Relaxed surfaces of FeCo2Sn3 (Cmmm)

Miller indices refer to the conventional cell with roughly a = 5.5 Å, b = 8.7 Å, c = 4.4 Å. A slab's termination, or an adsorbate's site, needn't be the most stable one. Unless it was free, the lattice is the bulk crystal's, which may come from another functional.

A (221) slab (12 Co, 6 Fe and 18 Sn atoms), relaxed in r2SCAN:
36
Lattice="5.1559 0 0 2.18 9.8825 0 0 0 25.1669" pbc="T T F"
Sn 3.651 1.513 7.071
Sn 3.635 8.759 7.362
Sn 6.488 6.168 7.496
Co 6.212 8.812 7.534
Fe 5.141 3.715 7.582
Co 2.6 3.842 7.573
Sn 3.849 5.431 9.144
Sn 1.547 2.618 9.505
Co 2.565 7.715 9.506
Fe 5.188 7.693 9.454
Co 4.132 2.759 9.57
Sn 4.311 0.156 9.78
Sn 3.872 9.196 11.253
Sn 1.466 6.566 11.508
Co 4.045 6.58 11.538
Co 0.415 1.607 11.606
Fe 3.003 1.613 11.616
Sn 4.287 3.953 11.829
Sn 1.665 3.137 13.338
Co 1.907 0.51 13.629
Fe 2.949 5.477 13.552
Co 5.537 5.484 13.561
Sn 4.485 0.524 13.66
Sn 4.259 7.777 13.915
Sn 1.64 6.934 15.388
Co 1.82 4.331 15.597
Sn 4.405 4.472 15.662
Fe 2.944 9.28 15.713
Co 5.567 9.258 15.661
Sn 2.103 1.659 16.023
Co 3.353 3.248 17.595
Fe 0.811 3.376 17.586
Co 1.919 8.16 17.634
Sn 4.62 0.923 17.672
Sn 4.497 8.217 17.807
Sn 2.302 5.578 18.097

A (110) slab (12 Co, 6 Fe and 18 Sn atoms), relaxed in r2SCAN:
36
Lattice="5.1559 0 0 0 8.7082 0 0 0 28.297" pbc="T T F"
Sn 1.594 4.354 7.135
Co 4.163 4.354 7.412
Sn 4.374 2.079 8.451
Sn 4.374 6.629 8.451
Co 0.449 4.354 9.521
Fe 3.052 4.354 9.501
Co 0.384 0 9.593
Fe 3.048 0 9.622
Sn 1.695 2.17 10.201
Sn 1.695 6.538 10.201
Co 1.95 0 11.838
Co 1.891 4.354 11.812
Sn 4.471 4.354 11.78
Sn 4.525 0 11.895
Sn 2.103 2.171 13.293
Sn 2.103 6.537 13.293
Fe 0.78 4.354 14.086
Co 3.383 4.354 14.107
Fe 0.812 0 14.209
Co 3.365 0 14.188
Sn 4.645 2.183 15.003
Sn 4.645 6.525 15.003
Sn 2.223 4.354 16.4
Sn 2.277 0 16.515
Co 4.857 0 16.484
Co 4.797 4.354 16.458
Sn 5.053 2.184 18.095
Sn 5.053 6.524 18.095
Co 1.208 4.354 18.703
Fe 3.7 4.354 18.673
Co 1.143 0 18.775
Fe 3.696 0 18.794
Sn 2.374 2.275 19.845
Sn 2.374 6.433 19.845
Co 2.585 0 20.883
Sn 5.154 0 21.16

A (001) slab (8 Co, 4 Fe and 12 Sn atoms, net moment 1.2 μB), relaxed in r2SCAN with the first 12 atoms held:
24
Lattice="5.1559 0 0 -2.18 4.6723 0 0 0 29.5193" pbc="T T F"
Fe 0 0 11.494
Co 2.578 0 11.494
Co -1.09 2.336 11.494
Sn 1.488 2.336 11.494
Sn 3.851 0.831 13.671
Sn -0.875 3.841 13.671
Fe 0 0 15.848
Co 2.578 0 15.848
Co -1.09 2.336 15.848
Sn 1.488 2.336 15.848
Sn 3.851 0.831 18.025
Sn -0.875 3.841 18.025
Sn 1.488 2.336 6.686
Fe 0 0 7.066
Co 2.578 0 7.209
Co -1.09 2.336 7.209
Sn 3.854 0.829 9.309
Sn -0.879 3.843 9.309
Fe 0 0 20.204
Co 2.578 0 20.184
Co -1.09 2.336 20.184
Sn 1.488 2.336 20.3
Sn 3.867 0.821 22.456
Sn -0.891 3.851 22.456

A (010) slab (12 Co, 6 Fe and 18 Sn atoms), relaxed in r2SCAN:
36
Lattice="5.5395 0 0 0 8.7082 0 0 0 27.3263" pbc="T T F"
Sn 2.77 4.354 7.03
Fe 0 4.354 7.36
Sn 0 2 8.402
Sn 0 6.708 8.402
Co 1.397 4.354 9.257
Co 4.143 4.354 9.257
Co 1.31 0 9.5
Co 4.23 0 9.5
Sn 2.77 2.139 9.785
Sn 2.77 6.569 9.785
Sn 0 4.354 11.418
Fe 2.77 4.354 11.422
Fe 2.77 0 11.457
Sn 0 0 11.614
Sn 2.77 2.171 12.989
Sn 2.77 6.537 12.989
Co 1.371 4.354 13.584
Co 4.169 4.354 13.584
Co 1.399 0 13.743
Co 4.141 0 13.743
Sn 0 2.183 14.338
Sn 0 6.525 14.338
Sn 2.77 4.354 15.712
Fe 0 0 15.906
Sn 2.77 0 15.91
Fe 0 4.354 15.871
Sn 0 2.215 17.543
Sn 0 6.493 17.543
Co 1.461 4.354 17.827
Co 4.079 4.354 17.827
Co 1.373 0 18.07
Co 4.166 0 18.07
Sn 2.77 2.354 18.926
Sn 2.77 6.355 18.926
Fe 2.77 0 19.967
Sn 0 0 20.298

A (041) slab (12 Co, 6 Fe and 18 Sn atoms), relaxed in r2SCAN:
36
Lattice="5.5395 0 0 -2.7698 9.7337 0 0 0 24.8292" pbc="T T F"
Sn 2.77 8.611 7.062
Sn 0 5.983 7.434
Sn 2.77 3.32 7.533
Fe 2.77 5.936 7.638
Co 1.491 0.99 7.763
Co 4.048 0.99 7.763
Sn 0 2.8 8.911
Co -1.391 4.985 9.438
Co 1.391 4.985 9.438
Fe 0 0.128 9.455
Sn 0 9.663 9.613
Sn 2.77 7.234 9.912
Sn 0 6.587 11.045
Sn 2.77 3.877 11.322
Fe 0 3.944 11.354
Co -1.391 8.757 11.558
Co 1.391 8.757 11.558
Sn 0 1.281 11.799
Sn 2.77 0.691 13.03
Co 1.391 2.95 13.27
Co 4.149 2.95 13.27
Fe 0 7.762 13.474
Sn 2.77 7.83 13.506
Sn 0 5.119 13.783
Sn 2.77 4.472 14.917
Sn 0 2.044 15.215
Fe 2.77 1.844 15.373
Co -1.391 6.721 15.39
Co 1.391 6.721 15.39
Sn 0 8.906 15.918
Co 1.279 0.983 17.065
Co 4.261 0.983 17.065
Fe 2.77 5.77 17.19
Sn 2.77 8.386 17.295
Sn 0 5.723 17.394
Sn 2.77 3.095 17.766

A (130) slab (20 Co, 10 Fe and 30 Sn atoms), relaxed in r2SCAN:
60
Lattice="8.7082 0 0 0 9.3785 0 0 0 27.1233" pbc="T T F"
Fe 4.354 8.885 7.446
Co 0 3.968 7.5
Sn 2.337 3.257 8.087
Sn 6.371 3.257 8.087
Sn 1.998 0.148 8.177
Sn 6.71 0.148 8.177
Sn 4.354 6.38 8.34
Sn 0 6.413 8.376
Co 4.354 1.649 8.51
Co 0 1.869 8.524
Fe 4.354 4.007 9.635
Co 0 8.675 9.648
Fe 0 3.976 9.829
Co 4.354 8.674 9.763
Sn 2.159 7.797 10.814
Sn 6.55 7.797 10.814
Sn 0 1.521 11.016
Sn 4.354 1.573 10.996
Sn 2.207 4.736 11
Sn 6.501 4.736 11
Co 0 6.25 10.989
Co 4.354 6.274 10.961
Co 0 3.795 12.298
Co 4.354 3.829 12.29
Fe 0 8.469 12.288
Fe 4.354 8.492 12.269
Sn 2.176 2.897 13.481
Sn 6.532 2.897 13.481
Co 0 1.343 13.565
Co 4.354 1.377 13.558
Sn 0 6.034 13.566
Sn 4.354 6.065 13.558
Sn 2.178 9.203 13.643
Sn 6.53 9.203 13.643
Fe 4.354 3.63 14.836
Co 0 8.27 14.834
Co 4.354 8.305 14.825
Fe 0 3.607 14.854
Sn 0 1.147 16.128
Sn 4.354 1.199 16.108
Co 4.354 5.849 16.135
Sn 2.147 7.364 16.123
Sn 6.561 7.364 16.123
Co 0 5.826 16.163
Sn 2.196 4.302 16.31
Sn 6.513 4.302 16.31
Fe 4.354 8.124 17.295
Co 0 3.425 17.361
Co 4.354 3.424 17.475
Fe 0 8.092 17.488
Co 4.354 0.851 18.6
Co 0 1.072 18.614
Sn 4.354 5.686 18.748
Sn 0 5.719 18.784
Sn 2.356 2.573 18.947
Sn 6.352 2.573 18.947
Sn 2.017 8.842 19.037
Sn 6.691 8.842 19.037
Co 4.354 8.131 19.623
Fe 0 3.214 19.678

A (001) slab (16 Co, 8 Fe and 24 Sn atoms), relaxed in r2SCAN:
48
Lattice="5.5395 0 0 0 8.6975 0 0 0 31.6964" pbc="T T F"
Sn 0 1.407 7.043
Sn 2.77 2.942 7.043
Sn 0 4.353 9.005
Sn 2.77 8.693 9.005
Co 1.385 2.174 9.3
Co 4.155 2.174 9.3
Fe 2.77 4.367 9.268
Fe 0 8.679 9.268
Co 1.385 6.523 9.411
Co 4.155 6.523 9.411
Sn 0 1.558 11.467
Sn 2.77 2.791 11.467
Sn 2.77 5.877 11.512
Sn 0 7.17 11.512
Fe 0 0.013 13.669
Co 1.385 2.174 13.666
Co 4.155 2.174 13.666
Fe 2.77 4.336 13.669
Sn 0 4.35 13.659
Co 1.385 6.523 13.688
Co 4.155 6.523 13.688
Sn 2.77 8.696 13.659
Sn 0 1.543 15.846
Sn 2.77 2.806 15.846
Sn 2.77 5.892 15.852
Sn 0 7.154 15.852
Sn 2.77 0.001 18.04
Co 1.385 2.174 18.01
Co 4.155 2.174 18.01
Sn 0 4.348 18.04
Fe 2.77 4.362 18.029
Co 1.385 6.523 18.032
Co 4.155 6.523 18.032
Fe 0 8.684 18.029
Sn 0 1.528 20.186
Sn 2.77 2.821 20.186
Sn 2.77 5.907 20.231
Sn 0 7.139 20.231
Co 1.385 2.174 22.285
Co 4.155 2.174 22.285
Fe 0 0.019 22.43
Fe 2.77 4.33 22.43
Co 1.385 6.523 22.397
Co 4.155 6.523 22.397
Sn 2.77 0.004 22.694
Sn 0 4.344 22.694
Sn 2.77 5.756 24.655
Sn 0 7.29 24.655

A (111) slab (16 Co, 8 Fe and 24 Sn atoms), relaxed in r2SCAN:
48
Lattice="5.1559 0 0 -0.7958 12.7732 0 0 0 27.0215" pbc="T T F"
Fe 0.067 2.875 7.362
Co 2.599 2.926 7.49
Sn 3.448 11.594 7.946
Sn 1.382 5.205 7.996
Sn 1.483 0.974 8.594
Sn 3.677 7.572 8.663
Co 4.041 1.345 8.757
Co 1.088 7.608 8.876
Sn 0.86 10.198 9.15
Sn 3.895 3.966 9.366
Fe 0.09 5.966 10.344
Fe 2.171 12.249 10.324
Co -0.445 12.256 10.322
Co 2.572 5.947 10.408
Sn 4.269 1.624 11.328
Sn 1.345 8.077 11.382
Sn 1.485 4.206 11.92
Co 1.096 10.616 11.941
Sn 3.671 10.568 11.875
Co 4.067 4.213 11.959
Sn 1.653 0.411 12.454
Sn 3.88 6.815 12.483
Co 0.374 2.495 13.481
Fe 2.975 2.494 13.495
Fe 0.001 8.93 13.527
Co 2.602 8.929 13.541
Sn 4.252 4.609 14.539
Sn 1.322 11.012 14.568
Co 1.879 0.808 15.082
Sn 4.46 0.856 15.148
Sn 1.491 7.217 15.102
Co 4.064 7.21 15.062
Sn 1.631 3.347 15.64
Sn 3.863 9.799 15.694
Co 0.404 5.477 16.614
Fe 2.885 5.458 16.678
Fe 0.009 11.948 16.698
Co 2.625 11.941 16.7
Sn 4.236 7.458 17.655
Sn 2.116 1.225 17.873
Co 1.887 3.816 18.146
Co 4.089 10.079 18.265
Sn 4.454 3.852 18.36
Sn 1.491 10.45 18.429
Sn 1.594 6.219 19.027
Sn 3.888 12.603 19.076
Co 0.375 8.498 19.531
Fe 2.908 8.547 19.66

A (131) slab (20 Co, 10 Fe and 30 Sn atoms), relaxed in r2SCAN:
60
Lattice="9.3785 0 0 -0.4375 10.1106 0 0 0 25.3418" pbc="T T F"
Sn 6.909 4.309 7.13
Co 6.773 9.552 7.557
Sn 8.87 1.329 7.928
Sn 5.615 1.411 8.005
Sn 0.62 6.459 7.987
Sn 3.808 6.203 8.218
Fe -0.079 3.837 8.333
Co 4.791 3.833 8.441
Fe 4.58 8.737 8.399
Co 8.981 8.847 8.377
Sn 2.504 3.183 9.162
Co 7.212 3.149 9.427
Sn 6.942 7.944 9.44
Co 2.271 8.052 9.375
Sn 1.215 0.043 10.219
Co 0.296 2.541 10.361
Fe 4.939 2.471 10.442
Fe 0.077 7.577 10.424
Sn 5.654 5.052 10.48
Sn 3.747 10.029 10.48
Sn 8.696 5.043 10.56
Co 4.694 7.515 10.556
Sn 7.385 1.727 11.467
Co 2.666 1.851 11.499
Sn 2.451 6.823 11.591
Co 7.13 6.836 11.697
Co 5.117 1.126 12.618
Fe 0.474 1.154 12.565
Sn 1.164 3.745 12.578
Co 0.228 6.21 12.724
Sn 8.689 8.686 12.69
Sn 5.597 8.76 12.651
Sn 4.181 3.591 12.764
Fe 4.872 6.182 12.777
Co 7.593 0.5 13.645
Sn 2.894 0.513 13.751
Co 2.679 5.485 13.843
Sn 7.339 5.608 13.875
Sn 6.028 2.292 14.782
Co 0.213 9.931 14.786
Sn 9.07 2.284 14.862
Fe 0.406 4.864 14.9
Sn 1.161 7.417 14.862
Fe 4.831 9.87 14.917
Co 5.049 4.795 14.981
Sn 4.13 7.293 15.123
Co 7.512 4.187 15.915
Sn 7.344 9.502 15.901
Co 2.637 9.395 15.967
Sn 2.841 4.153 16.18
Co 0.554 3.503 16.901
Fe 0.328 8.709 16.943
Fe 5.424 3.499 17.009
Co 5.305 8.599 16.965
Sn 1.538 1.132 17.124
Sn 9.109 5.924 17.337
Sn 4.725 0.877 17.355
Sn 5.854 6.007 17.414
Co 7.513 7.894 17.785
Sn 7.814 3.027 18.212

A (010) slab (12 Co, 6 Fe and 18 Sn atoms), relaxed in r2SCAN with the first 12 atoms held:
36
Lattice="5.5395 0 0 0 8.7082 0 0 0 25.7793" pbc="T T F"
Sn 2.77 2.177 11.489
Sn 2.77 6.531 11.489
Co 1.385 0 12.116
Co 4.155 0 12.116
Co 1.385 4.354 12.116
Co 4.155 4.354 12.116
Sn 0 2.177 12.744
Sn 0 6.531 12.744
Fe 0 0 14.291
Sn 2.77 0 14.291
Fe 0 4.354 14.291
Sn 2.77 4.354 14.291
Sn 0 2.177 7.152
Sn 0 6.531 7.152
Co 1.329 0 7.899
Co 4.21 0 7.899
Co 1.329 4.354 7.899
Co 4.21 4.354 7.899
Sn 2.77 2.177 8.199
Sn 2.77 6.531 8.199
Fe 2.77 0 9.863
Fe 2.77 4.354 9.863
Sn 0 0 9.995
Sn 0 4.354 9.995
Sn 0 2.177 15.861
Sn 0 6.531 15.861
Co 1.368 0 16.484
Co 4.171 0 16.484
Co 1.368 4.354 16.484
Co 4.171 4.354 16.484
Sn 2.77 2.177 17.199
Sn 2.77 6.531 17.199
Fe 2.77 0 18.508
Fe 2.77 4.354 18.508
Sn 0 0 18.748
Sn 0 4.354 18.748

A (131) slab (20 Co, 10 Fe and 30 Sn atoms), relaxed in r2SCAN with the first 24 atoms held:
60
Lattice="9.3785 0 0 -0.4375 10.1106 0 0 0 24.3099" pbc="T T F"
Co 3.11 2.932 10.533
Sn 7.8 2.932 10.533
Sn 2.892 7.988 10.533
Co 7.581 7.988 10.533
Fe 0.875 2.28 11.639
Co 5.564 2.28 11.639
Sn 1.592 4.851 11.565
Co 0.656 7.335 11.639
Fe 5.346 7.335 11.639
Sn 6.063 9.906 11.565
Sn 4.628 4.763 11.713
Sn -0.28 9.819 11.713
Sn 3.329 1.627 12.745
Co 8.018 1.627 12.745
Co 3.11 6.682 12.745
Sn 7.8 6.682 12.745
Sn 6.5 3.546 13.777
Sn 1.592 8.601 13.777
Co 1.094 0.974 13.851
Fe 5.783 0.974 13.851
Sn 0.158 3.458 13.926
Fe 0.875 6.03 13.851
Co 5.564 6.03 13.851
Sn 4.628 8.514 13.926
Sn 6.026 2.408 6.989
Sn 1.118 7.463 6.989
Sn 9.126 2.257 7.133
Sn 4.218 7.312 7.133
Fe 0.379 4.809 7.343
Fe 4.85 9.864 7.343
Co 5.198 4.853 7.365
Co 0.29 9.908 7.365
Sn 2.907 4.204 8.209
Sn 7.377 9.26 8.209
Co 7.584 4.125 8.331
Co 2.676 9.18 8.331
Sn 1.639 1.136 9.333
Sn 6.109 6.191 9.333
Co 0.711 3.619 9.419
Fe 5.36 3.586 9.434
Fe 0.452 8.641 9.434
Co 5.181 8.674 9.419
Sn 4.625 1.049 9.475
Sn 9.096 6.105 9.475
Co 3.548 0.335 14.868
Co 8.018 5.39 14.868
Sn 8.222 0.44 14.96
Sn 3.314 5.495 14.96
Co 1.132 4.652 15.978
Fe 5.749 4.697 15.99
Co 5.603 9.707 15.978
Fe 0.841 9.752 15.99
Sn 5.147 2.012 16.346
Sn 1.849 2.124 16.269
Sn 0.239 7.067 16.346
Sn 6.32 7.179 16.269
Co 3.464 3.966 16.874
Co 7.935 9.021 16.874
Sn 8.249 4.206 17.149
Sn 3.341 9.261 17.149

A (112) slab (24 Co, 12 Fe and 36 Sn atoms, net moment 2.3 μB), relaxed in r2SCAN with the first 30 atoms held:
72
Lattice="5.1559 0 0 -1.5917 20.6186 0 0 0 28.4444" pbc="T T F"
Sn 0.875 9.918 11.789
Sn 0.079 20.227 11.789
Sn 1.488 3.399 12.424
Co 4.066 3.399 12.424
Sn 0.692 13.709 12.424
Co 3.27 13.709 12.424
Sn 1.305 7.19 13.06
Sn 0.509 17.499 13.06
Co 0.398 1.282 13.411
Fe 2.976 1.282 13.411
Co -0.398 11.591 13.411
Fe 2.18 11.591 13.411
Sn 3.851 5.683 13.762
Sn 3.055 15.992 13.762
Co 1.09 9.473 14.398
Sn 3.668 9.473 14.398
Co 0.294 19.783 14.398
Sn 2.872 19.783 14.398
Sn 4.281 2.954 15.033
Sn 3.485 13.264 15.033
Fe 0 7.356 15.384
Co 2.578 7.356 15.384
Fe -0.796 17.665 15.384
Co 1.782 17.665 15.384
Sn 1.671 1.448 15.735
Sn 0.875 11.757 15.735
Sn 1.488 5.238 16.371
Co 4.066 5.238 16.371
Sn 0.692 15.547 16.371
Co 3.27 15.547 16.371
Sn 2.649 19.957 7.038
Fe 0.058 3.451 7.661
Co 2.576 3.453 7.803
Sn 0.051 18.345 7.784
Sn 1.473 1.241 8.232
Co 4.03 1.573 8.533
Sn 1.357 5.491 8.969
Sn 0.486 15.593 9.061
Co -1.251 19.994 9.527
Fe 1.379 19.971 9.496
Sn 3.062 14.13 9.737
Sn 3.868 3.914 9.886
Sn 3.667 7.586 10.33
Sn 2.859 17.847 10.375
Co 1.078 7.568 10.522
Co 0.284 17.911 10.486
Sn 3.45 11.418 11.019
Sn 4.279 1.108 11.088
Fe 0.05 5.517 11.431
Fe -0.804 15.798 11.447
Co 2.56 5.512 11.485
Co 1.778 15.811 11.47
Sn 1.288 9.049 16.981
Sn 0.485 19.309 17.143
Co -0.399 13.423 17.244
Co 0.408 3.139 17.323
Fe 2.943 3.138 17.365
Fe 2.203 13.478 17.404
Sn 3.838 7.579 17.693
Sn 3.04 17.658 17.841
Co 1.889 1.102 18.282
Co 1.167 11.315 18.273
Sn 4.459 1.063 18.474
Sn 3.733 11.631 18.752
Sn 4.272 4.785 18.917
Co 2.594 9.377 19.132
Fe -0.025 9.36 19.314
Sn 1.645 3.219 19.813
Co 4.142 7.136 20.183
Sn 1.566 7.708 20.72
Co 0.5 5.408 20.92
Fe 2.874 5.365 21.134
